Relaxed structures: Pm-3m LaZn(110) on P4mm BaTiO3(100)

5 cells of LaZn(110) on 6 of BaTiO3(100), with [1-12] along [021]; the film is strained by +1.3% and −3.7% in the plane and +1.7% along its normal. The learned potential PET-MAD placed the film on the substrate, for up to three pairs of terminations. DFT then relaxed up to 6 Å on each side of the interface, with the rest of the substrate held and the rest of the film rigid, and the same atoms of each slab alone.

The interface (30 Ba, 25 La, 90 O, 30 Ti and 25 Zn atoms), relaxed in r2SCAN+rVV10:
200
Lattice="7.9523 4.0379 0 -7.9523 8.0758 0 0 0 44.8" pbc="T T F"
O 1.981 1.968 6.939
O -1.995 6.006 6.939
O 1.981 6.006 6.939
O 5.957 6.006 6.939
O -1.995 10.044 6.939
O 1.981 10.044 6.939
Ba 0.01 0.02 6.984
Ba -3.967 4.058 6.984
Ba 0.01 4.058 6.984
Ba 3.986 4.058 6.984
Ba -3.967 8.096 6.984
Ba 0.01 8.096 6.984
O -0.009 1.98 8.849
Ti -1.972 2.074 8.832
Ti 2.004 2.074 8.832
O -1.99 3.969 8.842
O 1.986 3.969 8.842
O 5.962 3.969 8.842
O -3.985 6.018 8.849
O -0.009 6.018 8.849
O 3.968 6.018 8.849
Ti -5.949 6.112 8.832
Ti -1.972 6.112 8.832
Ti 2.004 6.112 8.832
O -5.966 8.007 8.842
O -1.99 8.007 8.842
O 1.986 8.007 8.842
O -3.985 10.056 8.849
O -0.008 10.056 8.849
Ti -1.972 10.15 8.832
Ba 0.004 0.014 10.889
O 1.986 1.972 10.879
Ba -3.973 4.052 10.889
Ba 0.004 4.052 10.889
Ba 3.98 4.052 10.889
O -1.99 6.01 10.879
O 1.986 6.01 10.879
O 5.962 6.01 10.879
Ba -3.973 8.089 10.889
Ba 0.004 8.089 10.889
O -1.99 10.048 10.879
O 1.986 10.048 10.879
O 0 1.974 12.85
Ti -1.988 2.087 12.85
Ti 1.988 2.087 12.85
O -1.988 3.953 12.85
O 1.988 3.953 12.85
O 5.964 3.953 12.85
O -3.976 6.012 12.85
O 0 6.012 12.85
O 3.976 6.012 12.85
Ti -5.964 6.125 12.85
Ti -1.988 6.125 12.85
Ti 1.988 6.125 12.85
O -5.964 7.991 12.85
O -1.988 7.991 12.85
O 1.988 7.991 12.85
O -3.976 10.05 12.85
O 0 10.05 12.85
Ti -1.988 10.163 12.85
Ba 0 0.013 14.838
O 1.988 1.974 14.838
Ba -3.976 4.051 14.838
Ba 0 4.051 14.838
Ba 3.976 4.051 14.838
O -1.988 6.012 14.838
O 1.988 6.012 14.838
O 5.964 6.012 14.838
Ba -3.976 8.088 14.838
Ba 0 8.088 14.838
O -1.988 10.05 14.838
O 1.988 10.05 14.838
O 0 1.974 16.826
Ti -1.988 2.087 16.826
Ti 1.988 2.087 16.826
O -1.988 3.953 16.826
O 1.988 3.953 16.826
O 5.964 3.953 16.826
O -3.976 6.012 16.826
O 0 6.012 16.826
O 3.976 6.012 16.826
Ti -5.964 6.125 16.826
Ti -1.988 6.125 16.826
Ti 1.988 6.125 16.826
O -5.964 7.991 16.826
O -1.988 7.991 16.826
O 1.988 7.991 16.826
O -3.976 10.05 16.826
O 0 10.05 16.826
Ti -1.988 10.163 16.826
Ba 0 0.013 18.814
O 1.988 1.974 18.814
Ba -3.976 4.051 18.814
Ba 0 4.051 18.814
Ba 3.976 4.051 18.814
O -1.988 6.012 18.814
O 1.988 6.012 18.814
O 5.964 6.012 18.814
Ba -3.976 8.088 18.814
Ba 0 8.088 18.814
O -1.988 10.05 18.814
O 1.988 10.05 18.814
Ti 1.988 2.015 20.742
Ti -1.988 6.045 20.74
Ti 1.992 6.056 20.742
Ti -1.987 10.091 20.733
Ti 1.988 10.092 20.741
O -1.987 4.013 20.831
O 1.983 4.002 20.825
O 5.969 4.002 20.833
O -3.971 6.027 20.84
O -0.005 6.028 20.847
O 3.968 6.033 20.839
Ti 5.97 6.049 20.765
O -5.963 8.036 20.836
O -1.982 8.038 20.817
O 1.987 8.034 20.824
O -3.972 10.069 20.825
O 0.004 1.993 20.853
O 0.005 10.068 20.854
Ba -0.009 4.019 22.724
Ba 3.971 4.033 22.695
Ba 0.002 8.044 22.704
Ba 3.993 8.047 22.739
Ba -3.96 8.051 22.705
Ba -0.003 12.105 22.779
O 2.031 2.003 22.871
O 1.983 6.035 22.909
O -2.001 6.051 22.937
O 5.942 6.054 22.871
O -2.021 10.04 22.851
O 2.029 10.032 22.867
Ti 1.949 1.944 24.723
Ti -5.99 6.095 24.709
Ti -1.945 10.124 24.682
Ti -1.921 1.955 24.777
O 5.889 3.99 24.818
Ti -1.973 6.03 24.823
Ti 1.988 6.05 24.781
O 0.002 10.018 24.846
O 0.022 2.047 24.87
O -5.885 8.034 24.855
O -1.97 4.019 24.991
O 1.999 3.99 24.985
O 3.975 6.045 25.01
O 0.006 6.062 25.032
O -1.995 8.101 25.027
O 2.013 8.063 25.002
O -3.996 6.031 25.103
O -3.959 10.047 25.054
La 4.019 3.99 26.443
La -4.024 8.052 26.549
La 0.014 8.206 26.506
La 0.06 3.99 26.559
La 3.98 7.987 26.592
Zn 0.86 0.703 27.587
Zn 6.206 5.798 27.79
Zn -1.923 6.117 27.873
Zn 1.965 6.001 28.134
Zn -1.191 11.341 28.128
Zn -2.323 9.427 29.037
Zn -3.494 7.004 29.681
Zn 2.79 7.621 29.839
La 1.383 10.386 29.76
Zn -0.45 1.252 29.881
La 2.602 1.749 29.944
Zn 1.039 4.447 29.88
La 4.329 4.621 30.043
La -2.104 4.006 30.057
La -0.335 7.326 30.145
La 0.396 2.801 32.627
Zn 3.577 3.205 32.627
La 6.758 3.608 32.627
La -4.375 5.224 32.627
Zn -1.194 5.627 32.627
La 1.987 6.031 32.627
Zn 5.167 6.435 32.627
Zn -5.966 8.05 32.627
La -2.785 8.454 32.627
Zn 0.396 8.858 32.627
La 2.786 1.582 35.219
La -1.985 4.004 35.219
La 4.376 4.812 35.219
La -0.395 7.235 35.219
La 1.196 10.465 35.219
Zn -0.391 1.183 35.401
Zn 1.199 4.414 35.401
Zn -3.572 6.836 35.401
Zn 2.79 7.644 35.401
Zn -1.982 10.067 35.401
Zn 3.597 3.199 37.817
Zn -1.174 5.622 37.817
Zn 5.188 6.43 37.817
Zn -5.945 8.045 37.817
Zn 0.416 8.852 37.817
La 0.416 2.798 37.969
La 6.778 3.605 37.969
La -4.356 5.22 37.969
La 2.006 6.028 37.969
La -2.765 8.451 37.969

The strained slab of Pm-3m LaZn(110) alone (25 La and 25 Zn atoms), relaxed in r2SCAN+rVV10:
50
Lattice="7.9523 4.0379 0 -7.9523 8.0758 0 0 0 24" pbc="T T F"
La 0.361 2.766 6.716
La 6.723 3.574 6.716
La -4.41 5.189 6.716
La 1.951 5.997 6.716
La -2.82 8.419 6.716
Zn 3.542 3.171 6.805
Zn -1.23 5.594 6.805
Zn 5.132 6.401 6.805
Zn -6.001 8.016 6.805
Zn 0.361 8.824 6.805
Zn -0.44 1.155 9.236
Zn 1.151 4.385 9.236
Zn -3.62 6.808 9.236
Zn 2.741 7.616 9.236
Zn -2.03 10.038 9.236
La 2.742 1.56 9.363
La -2.029 3.983 9.363
La 4.333 4.79 9.363
La -0.439 7.213 9.363
La 1.152 10.444 9.363
La 0.351 2.772 11.983
Zn 3.532 3.175 11.983
La 6.713 3.579 11.983
La -4.42 5.194 11.983
Zn -1.239 5.598 11.983
La 1.942 6.002 11.983
Zn 5.122 6.406 11.983
Zn -6.011 8.021 11.983
La -2.83 8.425 11.983
Zn 0.351 8.829 11.983
La 2.741 1.552 14.576
La -2.03 3.975 14.576
La 4.331 4.783 14.576
La -0.44 7.205 14.576
La 1.15 10.436 14.576
Zn -0.436 1.154 14.758
Zn 1.154 4.384 14.758
Zn -3.617 6.807 14.758
Zn 2.745 7.615 14.758
Zn -2.027 10.037 14.758
Zn 3.552 3.17 17.174
Zn -1.219 5.593 17.174
Zn 5.143 6.401 17.174
Zn -5.99 8.016 17.174
Zn 0.371 8.823 17.174
La 0.371 2.768 17.326
La 6.733 3.576 17.326
La -4.401 5.191 17.326
La 1.961 5.999 17.326
La -2.81 8.421 17.326
